Relaxed structures from a DFT study of these cases:
- the etch step (*Ge)2(*GeCl)GeCl + H(g) → (*Ge)(*GeCl)GeHCl + *Ge• (H• breaking the Ge-Ge back bond) on Ge(100)-(2×1), with one Cl on each dimer atom
- the etch step H(g) → H (on its neighbour Ge), with the surface's Ge-Ge parted (the first reaction of H• near the Ge-Ge back bond of (*Ge)2(*GeCl)GeCl) on Ge(100)-(2×1), with one Cl on each dimer atom

They can include metastable forms and reference structures, such as a clean host or a free molecule. Learned potentials proposed many of the starting structures, and made any amorphous part.

A slab (Cl8Ge56H17), relaxed in r2SCAN+rVV10 with the first 32 atoms held:
81
Lattice="11.3135 0 0 0 11.3135 0 0 0 25" pbc="T T F"
H 3.676 0.848 6.005
H 9.331 0.846 6
H 4.809 1.98 6.005
H 10.467 1.982 6
H 0.846 3.674 6
H 6.505 3.676 6.005
H 1.982 4.811 6
H 7.637 4.809 6.005
H 3.674 6.503 6
H 9.333 6.505 6.005
H 4.811 7.639 6
H 10.465 7.637 6.005
H 0.848 9.333 6.005
H 6.503 9.331 6
H 1.98 10.465 6.005
H 7.639 10.467 6
Ge 2.828 0 6.937
Ge 8.485 0 6.937
Ge 0 2.828 6.937
Ge 5.657 2.828 6.937
Ge 2.828 5.657 6.937
Ge 8.485 5.657 6.937
Ge 0 8.485 6.937
Ge 5.657 8.485 6.937
Ge 1.414 1.414 8.351
Ge 7.071 1.414 8.351
Ge 4.243 4.243 8.351
Ge 9.899 4.243 8.351
Ge 1.414 7.071 8.351
Ge 7.071 7.071 8.351
Ge 4.243 9.899 8.351
Ge 9.899 9.899 8.351
Ge 0.001 5.644 9.747
Ge 11.292 0.022 9.758
Ge 2.82 2.842 9.753
Ge 8.501 2.815 9.76
Ge 5.64 5.677 9.758
Ge 2.857 8.463 9.754
Ge 8.466 8.501 9.765
Ge 5.681 11.287 9.768
Ge 4.263 1.427 11.111
Ge 7.084 4.266 11.106
Ge 9.89 7.069 11.115
Ge 1.428 9.903 11.08
Ge 9.889 1.416 11.242
Ge 1.391 4.228 11.198
Ge 4.252 7.07 11.246
Ge 7.074 9.882 11.267
Ge 5.674 2.87 12.495
Ge 8.487 5.654 12.523
Ge 0.005 8.505 12.454
Ge 2.841 11.31 12.464
Ge 2.766 5.67 12.631
Ge 8.474 0.015 12.708
Ge 0.012 2.82 12.679
Ge 5.672 8.453 12.74
Ge 4.117 4.104 13.919
Ge 1.434 1.298 13.997
Ge 7.013 1.513 14.037
Ge 9.882 4.29 14.02
Ge 1.348 7.141 13.987
Ge 9.972 9.854 13.997
Ge 4.195 9.96 14.007
Ge 7.153 6.991 14.11
Ge 3.288 2.245 15.228
H 5.004 4.818 15.231
Ge 5.13 0.528 15.265
Ge 10.809 6.187 15.265
Ge 9.052 7.996 15.252
Ge 2.335 8.982 15.25
Ge 0.536 10.743 15.282
Ge 8.113 3.267 15.359
Ge 6.572 5.23 15.791
Cl 8.852 2.469 17.218
Cl 2.865 2.92 17.229
Cl 2.912 8.391 17.241
Cl 5.622 0.049 17.304
Cl 0.009 5.679 17.291
Cl 8.649 8.682 17.253
Cl 0.166 11.258 17.335
Cl 6.677 5.798 17.867

A slab (Cl8Ge56H17, net moment 1 μB), relaxed in r2SCAN+rVV10 with the first 32 atoms held:
81
Lattice="11.3135 0 0 0 11.3135 0 0 0 25" pbc="T T F"
H 3.676 0.848 6.005
H 9.331 0.846 6
H 4.809 1.98 6.005
H 10.467 1.982 6
H 0.846 3.674 6
H 6.505 3.676 6.005
H 1.982 4.811 6
H 7.637 4.809 6.005
H 3.674 6.503 6
H 9.333 6.505 6.005
H 4.811 7.639 6
H 10.465 7.637 6.005
H 0.848 9.333 6.005
H 6.503 9.331 6
H 1.98 10.465 6.005
H 7.639 10.467 6
Ge 2.828 0 6.937
Ge 8.485 0 6.937
Ge 0 2.828 6.937
Ge 5.657 2.828 6.937
Ge 2.828 5.657 6.937
Ge 8.485 5.657 6.937
Ge 0 8.485 6.937
Ge 5.657 8.485 6.937
Ge 1.414 1.414 8.351
Ge 7.071 1.414 8.351
Ge 4.243 4.243 8.351
Ge 9.899 4.243 8.351
Ge 1.414 7.071 8.351
Ge 7.071 7.071 8.351
Ge 4.243 9.899 8.351
Ge 9.899 9.899 8.351
Ge 11.294 0.019 9.758
Ge 2.809 2.848 9.757
Ge 8.504 2.809 9.758
Ge 0.02 5.637 9.758
Ge 5.637 5.676 9.757
Ge 2.848 8.466 9.757
Ge 8.466 8.504 9.758
Ge 5.676 11.294 9.758
Ge 4.242 1.414 11.094
Ge 7.07 4.242 11.094
Ge 9.9 7.07 11.094
Ge 1.414 9.899 11.094
Ge 9.899 1.414 11.242
Ge 1.415 4.243 11.243
Ge 4.242 7.07 11.242
Ge 7.071 9.899 11.242
Ge 2.828 0 12.468
Ge 5.656 2.829 12.469
Ge 8.485 5.656 12.468
Ge 0.001 8.484 12.469
Ge 8.485 0 12.696
Ge 0 2.828 12.697
Ge 2.828 5.656 12.698
Ge 5.657 8.485 12.696
Ge 1.477 1.351 14.01
Ge 7.008 1.476 14.009
Ge 4.305 4.18 14.012
Ge 9.837 4.305 14.009
Ge 7.132 7.007 14.009
Ge 1.352 7.133 14.012
Ge 9.962 9.836 14.009
Ge 4.179 9.96 14.009
Ge 5.135 0.52 15.262
Ge 3.352 2.303 15.262
Ge 7.963 3.35 15.262
Ge 6.18 5.134 15.264
Ge 10.79 6.179 15.262
Ge 9.007 7.962 15.261
Ge 2.307 9.007 15.264
Ge 0.523 10.79 15.262
Cl 5.652 0.002 17.284
Cl 2.835 2.81 17.287
Cl 8.483 2.83 17.282
Cl 5.665 5.651 17.287
Cl 11.302 5.662 17.285
Cl 2.824 8.494 17.287
Cl 8.485 8.482 17.281
Cl 0.001 11.312 17.282
H 2.865 5.701 18.491

A slab (Cl8Ge56H17), relaxed in r2SCAN+rVV10 with the first 32 atoms held:
81
Lattice="11.3135 0 0 0 11.3135 0 0 0 27.5" pbc="T T F"
H 3.676 0.848 6.005
H 9.331 0.846 6
H 4.809 1.98 6.005
H 10.467 1.982 6
H 0.846 3.674 6
H 6.505 3.676 6.005
H 1.982 4.811 6
H 7.637 4.809 6.005
H 3.674 6.503 6
H 9.333 6.505 6.005
H 4.811 7.639 6
H 10.465 7.637 6.005
H 0.848 9.333 6.005
H 6.503 9.331 6
H 1.98 10.465 6.005
H 7.639 10.467 6
Ge 2.828 0 6.937
Ge 8.485 0 6.937
Ge 0 2.828 6.937
Ge 5.657 2.828 6.937
Ge 2.828 5.657 6.937
Ge 8.485 5.657 6.937
Ge 0 8.485 6.937
Ge 5.657 8.485 6.937
Ge 1.414 1.414 8.351
Ge 7.071 1.414 8.351
Ge 4.243 4.243 8.351
Ge 9.899 4.243 8.351
Ge 1.414 7.071 8.351
Ge 7.071 7.071 8.351
Ge 4.243 9.899 8.351
Ge 9.899 9.899 8.351
Ge 11.294 0.023 9.759
Ge 2.815 2.844 9.757
Ge 8.502 2.816 9.755
Ge 0.008 5.645 9.761
Ge 5.637 5.678 9.763
Ge 2.853 8.466 9.752
Ge 8.467 8.5 9.763
Ge 5.683 11.284 9.77
Ge 4.252 1.421 11.097
Ge 7.066 4.238 11.097
Ge 9.882 7.066 11.115
Ge 1.423 9.901 11.08
Ge 9.897 1.424 11.235
Ge 1.412 4.238 11.223
Ge 4.223 7.06 11.246
Ge 7.075 9.875 11.265
Ge 2.838 0.001 12.462
Ge 5.628 2.877 12.494
Ge 8.465 5.64 12.501
Ge 0.008 8.496 12.456
Ge 8.479 0.021 12.695
Ge 0.012 2.834 12.692
Ge 2.835 5.627 12.707
Ge 5.643 8.452 12.732
Ge 1.511 1.376 13.994
Ge 6.978 1.489 13.993
Ge 9.855 4.299 14.018
Ge 1.359 7.131 13.987
Ge 10.006 9.896 13.977
Ge 4.188 9.971 14.016
Ge 4.398 4.298 14.074
Ge 7.114 6.959 14.072
Ge 9.04 8.029 15.209
Ge 2.321 8.995 15.25
Ge 5.119 0.546 15.276
Ge 3.386 2.374 15.255
Ge 8.061 3.232 15.311
Ge 10.793 6.206 15.257
Ge 0.575 10.801 15.276
Ge 6.874 5.321 15.95
H 7.904 5.869 16.959
Cl 8.858 2.418 17.147
Cl 5.09 5.297 17.173
Cl 8.522 8.644 17.213
Cl 5.659 0.035 17.295
Cl 2.683 2.705 17.262
Cl 11.291 5.701 17.29
Cl 2.85 8.47 17.267
Cl 0.099 11.2 17.33

A slab (Cl8Ge56H17, net moment 1 μB), relaxed in r2SCAN+rVV10 with the first 32 atoms held:
81
Lattice="11.3135 0 0 0 11.3135 0 0 0 27.5" pbc="T T F"
H 3.676 0.848 6.005
H 9.331 0.846 6
H 4.809 1.98 6.005
H 10.467 1.982 6
H 0.846 3.674 6
H 6.505 3.676 6.005
H 1.982 4.81 6
H 7.637 4.809 6.005
H 3.674 6.503 6
H 9.333 6.505 6.005
H 4.81 7.639 6
H 10.465 7.637 6.005
H 0.848 9.333 6.005
H 6.503 9.331 6
H 1.98 10.465 6.005
H 7.639 10.467 6
Ge 2.828 0 6.937
Ge 8.485 0 6.937
Ge 0 2.828 6.937
Ge 5.657 2.828 6.937
Ge 2.828 5.657 6.937
Ge 8.485 5.657 6.937
Ge 0 8.485 6.937
Ge 5.657 8.485 6.937
Ge 1.414 1.414 8.351
Ge 7.071 1.414 8.351
Ge 4.243 4.243 8.351
Ge 9.899 4.243 8.351
Ge 1.414 7.071 8.351
Ge 7.071 7.071 8.351
Ge 4.243 9.899 8.351
Ge 9.899 9.899 8.351
Ge 11.293 0.022 9.757
Ge 2.814 2.845 9.755
Ge 8.502 2.815 9.754
Ge 0.006 5.645 9.755
Ge 5.637 5.679 9.759
Ge 2.855 8.464 9.752
Ge 8.466 8.501 9.763
Ge 5.683 11.283 9.769
Ge 4.25 1.418 11.096
Ge 7.073 4.249 11.094
Ge 9.886 7.068 11.111
Ge 1.424 9.9 11.077
Ge 9.892 1.422 11.236
Ge 1.402 4.237 11.217
Ge 4.235 7.065 11.246
Ge 7.072 9.874 11.269
Ge 5.649 2.865 12.479
Ge 8.479 5.643 12.496
Ge 0.009 8.498 12.451
Ge 2.84 11.306 12.458
Ge 8.478 0.019 12.695
Ge 0.01 2.827 12.684
Ge 2.806 5.65 12.676
Ge 5.65 8.449 12.74
Ge 1.496 1.357 13.987
Ge 6.983 1.493 14.002
Ge 4.302 4.229 14.001
Ge 9.864 4.3 14.013
Ge 1.356 7.141 13.991
Ge 10.007 9.893 13.976
Ge 4.189 9.969 14.017
Ge 7.145 6.97 14.073
Ge 3.347 2.342 15.246
Ge 9.046 8.037 15.202
Ge 5.116 0.548 15.272
Ge 8.065 3.249 15.309
Ge 10.794 6.21 15.253
Ge 2.318 9.004 15.25
Ge 0.562 10.801 15.266
Ge 6.899 5.356 15.937
Cl 4.991 5.304 16.963
H 7.842 5.869 17.038
Cl 8.843 2.438 17.154
Cl 8.515 8.662 17.201
Cl 5.639 0.052 17.298
Cl 2.664 2.727 17.25
Cl 11.285 5.706 17.289
Cl 2.831 8.485 17.274
Cl 0.086 11.215 17.317

A slab (Cl8Ge56H17), relaxed in r2SCAN+rVV10 with the first 32 atoms held:
81
Lattice="11.3135 0 0 0 11.3135 0 0 0 27.5" pbc="T T F"
H 3.676 0.848 6.005
H 9.331 0.846 6
H 4.809 1.98 6.005
H 10.467 1.982 6
H 0.846 3.674 6
H 6.505 3.676 6.005
H 1.982 4.811 6
H 7.637 4.809 6.005
H 3.674 6.503 6
H 9.333 6.505 6.005
H 4.811 7.639 6
H 10.465 7.637 6.005
H 0.848 9.333 6.005
H 6.503 9.331 6
H 1.98 10.465 6.005
H 7.639 10.467 6
Ge 2.828 0 6.937
Ge 8.485 0 6.937
Ge 0 2.828 6.937
Ge 5.657 2.828 6.937
Ge 2.828 5.657 6.937
Ge 8.485 5.657 6.937
Ge 0 8.485 6.937
Ge 5.657 8.485 6.937
Ge 1.414 1.414 8.351
Ge 7.071 1.414 8.351
Ge 4.243 4.243 8.351
Ge 9.899 4.243 8.351
Ge 1.414 7.071 8.351
Ge 7.071 7.071 8.351
Ge 4.243 9.899 8.351
Ge 9.899 9.899 8.351
Ge 0.001 5.644 9.747
Ge 11.292 0.022 9.758
Ge 2.821 2.842 9.754
Ge 8.501 2.815 9.76
Ge 5.64 5.676 9.758
Ge 2.857 8.463 9.754
Ge 8.466 8.501 9.765
Ge 5.681 11.287 9.767
Ge 4.262 1.425 11.11
Ge 7.083 4.265 11.106
Ge 9.89 7.068 11.116
Ge 1.427 9.902 11.081
Ge 9.889 1.415 11.243
Ge 1.391 4.229 11.199
Ge 4.252 7.07 11.246
Ge 7.074 9.884 11.266
Ge 5.674 2.867 12.495
Ge 8.487 5.653 12.523
Ge 0.003 8.504 12.457
Ge 2.84 11.309 12.465
Ge 2.766 5.67 12.632
Ge 8.473 0.015 12.71
Ge 0.012 2.821 12.681
Ge 5.671 8.455 12.738
Ge 4.116 4.101 13.916
Ge 1.435 1.299 13.999
Ge 7.012 1.513 14.04
Ge 9.882 4.292 14.021
Ge 1.348 7.142 13.989
Ge 9.971 9.854 14
Ge 4.194 9.96 14.008
Ge 7.152 6.994 14.107
Ge 3.29 2.244 15.232
H 5.005 4.821 15.221
Ge 5.13 0.527 15.268
Ge 10.808 6.188 15.266
Ge 9.05 7.995 15.252
Ge 2.335 8.983 15.253
Ge 0.536 10.744 15.282
Ge 8.111 3.27 15.36
Ge 6.568 5.233 15.785
Cl 8.84 2.478 17.226
Cl 2.865 2.923 17.231
Cl 2.91 8.39 17.244
Cl 5.62 0.044 17.306
Cl 0.003 5.68 17.294
Cl 8.64 8.668 17.257
Cl 0.163 11.257 17.335
Cl 6.645 5.804 17.861

A slab (Cl8Ge56H17), relaxed in r2SCAN+rVV10 with the first 32 atoms held:
81
Lattice="11.3135 0 0 0 11.3135 0 0 0 27.5" pbc="T T F"
H 3.676 0.848 6.005
H 9.331 0.846 6
H 4.809 1.98 6.005
H 10.467 1.982 6
H 0.846 3.674 6
H 6.505 3.676 6.005
H 1.982 4.811 6
H 7.637 4.809 6.005
H 3.674 6.503 6
H 9.333 6.505 6.005
H 4.811 7.639 6
H 10.465 7.637 6.005
H 0.848 9.333 6.005
H 6.503 9.331 6
H 1.98 10.465 6.005
H 7.639 10.467 6
Ge 2.828 0 6.937
Ge 8.485 0 6.937
Ge 0 2.828 6.937
Ge 5.657 2.828 6.937
Ge 2.828 5.657 6.937
Ge 8.485 5.657 6.937
Ge 0 8.485 6.937
Ge 5.657 8.485 6.937
Ge 1.414 1.414 8.351
Ge 7.071 1.414 8.351
Ge 4.243 4.243 8.351
Ge 9.899 4.243 8.351
Ge 1.414 7.071 8.351
Ge 7.071 7.071 8.351
Ge 4.243 9.899 8.351
Ge 9.899 9.899 8.351
Ge 11.29 0.019 9.759
Ge 2.814 2.846 9.763
Ge 8.498 2.812 9.755
Ge 0.029 5.631 9.77
Ge 5.635 5.677 9.763
Ge 2.847 8.461 9.752
Ge 8.469 8.499 9.757
Ge 5.668 11.306 9.761
Ge 4.247 1.431 11.116
Ge 7.075 4.247 11.097
Ge 9.892 7.061 11.097
Ge 1.412 9.89 11.08
Ge 9.889 1.417 11.235
Ge 4.253 7.09 11.246
Ge 7.075 9.901 11.223
Ge 1.438 4.239 11.265
Ge 5.674 2.848 12.501
Ge 8.435 5.686 12.494
Ge 11.312 8.475 12.462
Ge 2.817 11.306 12.456
Ge 11.292 2.834 12.695
Ge 2.862 5.671 12.733
Ge 5.687 8.479 12.707
Ge 8.479 11.301 12.691
Ge 1.418 1.308 13.977
Ge 7.014 1.458 14.017
Ge 9.824 4.336 13.993
Ge 1.342 7.125 14.016
Ge 9.937 9.802 13.994
Ge 4.182 9.955 13.988
Ge 4.356 4.2 14.073
Ge 7.014 6.915 14.074
Ge 3.284 2.274 15.21
Ge 2.318 8.992 15.249
Ge 5.107 0.521 15.257
Ge 8.082 3.251 15.31
Ge 10.767 6.195 15.276
Ge 8.939 7.928 15.254
Ge 0.513 10.739 15.277
Ge 5.992 4.437 15.952
H 5.445 3.408 16.962
Cl 8.898 2.453 17.145
Cl 2.668 2.792 17.213
Cl 6.02 6.221 17.174
Cl 5.613 0.023 17.29
Cl 11.276 5.656 17.295
Cl 2.844 8.462 17.266
Cl 8.606 8.63 17.261
Cl 0.114 11.213 17.33
